Relaxed structures: MgHgS2

A uniaxial stress strained MgHgS2 along [100]. Positive strain is tensile. Indices refer to the conventional cell of the ordered crystal (P-4m2). On the cubic axes of the simpler crystal in which Mg and Hg aren't told apart, [100] is of the type <110>. The atoms and the rest of the lattice relaxed, so that the only stress is the imposed one.

MgHgS2 (P-4m2), relaxed in WC (GPAW):
{"group": "P-4m2", "cell": {"a": 4.118, "c": 5.662}, "sites": [["Hg", "1c", 0.5, 0.5, 0.5], ["Mg", "1a", 0, 0, 0], ["S", "2g", 0, 0.5, 0.234]]}

MgHgS2 (P-4m2), relaxed in revM06 (VASP):
{"group": "P-4m2", "cell": {"a": 4.109, "c": 5.733}, "sites": [["Hg", "1c", 0.5, 0.5, 0.5], ["Mg", "1a", 0, 0, 0], ["S", "2g", 0, 0.5, 0.2307]]}

MgHgS2 (P-4m2), -1% uniaxial strain along [100], relaxed in r2SCAN (VASP):
{"group": "Pmm2", "cell": {"a": 4.081, "b": 4.12, "c": 5.755}, "sites": [["Hg", "1d", 0.5, 0.5, 0.5013], ["Mg", "1a", 0, 0, 0.0009], ["S", "1b", 0, 0.5, 0.2309], ["S", "1c", 0.5, 0, 0.7668]]}

MgHgS2 (P-4m2), -1% uniaxial strain along [100], relaxed in PBEsol (Quantum ESPRESSO):
{"group": "Pmm2", "cell": {"a": 4.071, "b": 4.11, "c": 5.697}, "sites": [["Hg", "1d", 0.5, 0.5, 0.5014], ["Mg", "1a", 0, 0, 0.001], ["S", "1b", 0, 0.5, 0.234], ["S", "1c", 0.5, 0, 0.7637]]}

MgHgS2 (P-4m2), -1% uniaxial strain along [100], relaxed in WC (GPAW):
{"group": "Pmm2", "cell": {"a": 4.076, "b": 4.116, "c": 5.709}, "sites": [["Hg", "1d", 0.5, 0.5, 0.5014], ["Mg", "1a", 0, 0, 0.001], ["S", "1b", 0, 0.5, 0.2331], ["S", "1c", 0.5, 0, 0.7646]]}

MgHgS2 (P-4m2), -1% uniaxial strain along [100], relaxed in revM06 (VASP):
{"group": "Pmm2", "cell": {"a": 4.068, "b": 4.107, "c": 5.78}, "sites": [["Hg", "1d", 0.5, 0.5, 0.5014], ["Mg", "1a", 0, 0, 0.0009], ["S", "1b", 0, 0.5, 0.2298], ["S", "1c", 0.5, 0, 0.7679]]}

MgHgS2 (P-4m2), -2% uniaxial strain along [100], relaxed in r2SCAN (VASP):
{"group": "Pmm2", "cell": {"a": 4.04, "b": 4.118, "c": 5.8}, "sites": [["Hg", "1d", 0.5, 0.5, 0.5027], ["Mg", "1a", 0, 0, 0.0019], ["S", "1b", 0, 0.5, 0.2299], ["S", "1c", 0.5, 0, 0.7655]]}

MgHgS2 (P-4m2), -2% uniaxial strain along [100], relaxed in PBEsol (Quantum ESPRESSO):
{"group": "Pmm2", "cell": {"a": 4.03, "b": 4.109, "c": 5.742}, "sites": [["Hg", "1d", 0.5, 0.5, 0.5028], ["Mg", "1a", 0, 0, 0.0019], ["S", "1b", 0, 0.5, 0.233], ["S", "1c", 0.5, 0, 0.7623]]}

MgHgS2 (P-4m2), -2% uniaxial strain along [100], relaxed in WC (GPAW):
{"group": "Pmm2", "cell": {"a": 4.035, "b": 4.114, "c": 5.755}, "sites": [["Hg", "1d", 0.5, 0.5, 0.5027], ["Mg", "1a", 0, 0, 0.002], ["S", "1b", 0, 0.5, 0.2321], ["S", "1c", 0.5, 0, 0.7632]]}

MgHgS2 (P-4m2), -2% uniaxial strain along [100], relaxed in revM06 (VASP):
{"group": "Pmm2", "cell": {"a": 4.027, "b": 4.105, "c": 5.826}, "sites": [["Hg", "1d", 0.5, 0.5, 0.5028], ["Mg", "1a", 0, 0, 0.0019], ["S", "1b", 0, 0.5, 0.2288], ["S", "1c", 0.5, 0, 0.7665]]}

MgHgS2 (P-4m2), -3% uniaxial strain along [100], relaxed in r2SCAN (VASP):
{"group": "Pmm2", "cell": {"a": 3.999, "b": 4.117, "c": 5.843}, "sites": [["Hg", "1d", 0.5, 0.5, 0.5041], ["Mg", "1a", 0, 0, 0.0028], ["S", "1b", 0, 0.5, 0.229], ["S", "1c", 0.5, 0, 0.7642]]}

MgHgS2 (P-4m2), -3% uniaxial strain along [100], relaxed in PBEsol (Quantum ESPRESSO):
{"group": "Pmm2", "cell": {"a": 3.989, "b": 4.108, "c": 5.785}, "sites": [["Hg", "1d", 0.5, 0.5, 0.5042], ["Mg", "1a", 0, 0, 0.0029], ["S", "1b", 0, 0.5, 0.232], ["S", "1c", 0.5, 0, 0.761]]}

MgHgS2 (P-4m2), -3% uniaxial strain along [100], relaxed in WC (GPAW):
{"group": "Pmm2", "cell": {"a": 3.994, "b": 4.114, "c": 5.798}, "sites": [["Hg", "1d", 0.5, 0.5, 0.5041], ["Mg", "1a", 0, 0, 0.0029], ["S", "1b", 0, 0.5, 0.2312], ["S", "1c", 0.5, 0, 0.7618]]}

MgHgS2 (P-4m2), -3% uniaxial strain along [100], relaxed in revM06 (VASP):
{"group": "Pmm2", "cell": {"a": 3.986, "b": 4.104, "c": 5.87}, "sites": [["Hg", "1d", 0.5, 0.5, 0.5041], ["Mg", "1a", 0, 0, 0.0028], ["S", "1b", 0, 0.5, 0.2279], ["S", "1c", 0.5, 0, 0.7652]]}

MgHgS2 (P-4m2), -3% uniaxial strain along [100], other dimensions held, relaxed in r2SCAN (VASP):
{"group": "Pmm2", "cell": {"a": 3.999, "b": 4.122, "c": 5.709}, "sites": [["Hg", "1d", 0.5, 0.5, 0.5045], ["Mg", "1a", 0, 0, 0.0032], ["S", "1b", 0, 0.5, 0.2277], ["S", "1c", 0.5, 0, 0.7645]]}

MgHgS2 (P-4m2), -3% uniaxial strain along [100], other dimensions held, relaxed in PBEsol (Quantum ESPRESSO):
{"group": "Pmm2", "cell": {"a": 3.989, "b": 4.112, "c": 5.65}, "sites": [["Hg", "1d", 0.5, 0.5, 0.5046], ["Mg", "1a", 0, 0, 0.0033], ["S", "1b", 0, 0.5, 0.2305], ["S", "1c", 0.5, 0, 0.7615]]}

MgHgS2 (P-4m2), -3% uniaxial strain along [100], other dimensions held, relaxed in WC (GPAW):
{"group": "Pmm2", "cell": {"a": 3.994, "b": 4.118, "c": 5.662}, "sites": [["Hg", "1d", 0.5, 0.5, 0.5045], ["Mg", "1a", 0, 0, 0.0034], ["S", "1b", 0, 0.5, 0.2297], ["S", "1c", 0.5, 0, 0.7625]]}

MgHgS2 (P-4m2), -3% uniaxial strain along [100], other dimensions held, relaxed in revM06 (VASP):
{"group": "Pmm2", "cell": {"a": 3.986, "b": 4.109, "c": 5.732}, "sites": [["Hg", "1d", 0.5, 0.5, 0.5046], ["Mg", "1a", 0, 0, 0.0033], ["S", "1b", 0, 0.5, 0.2265], ["S", "1c", 0.5, 0, 0.7656]]}
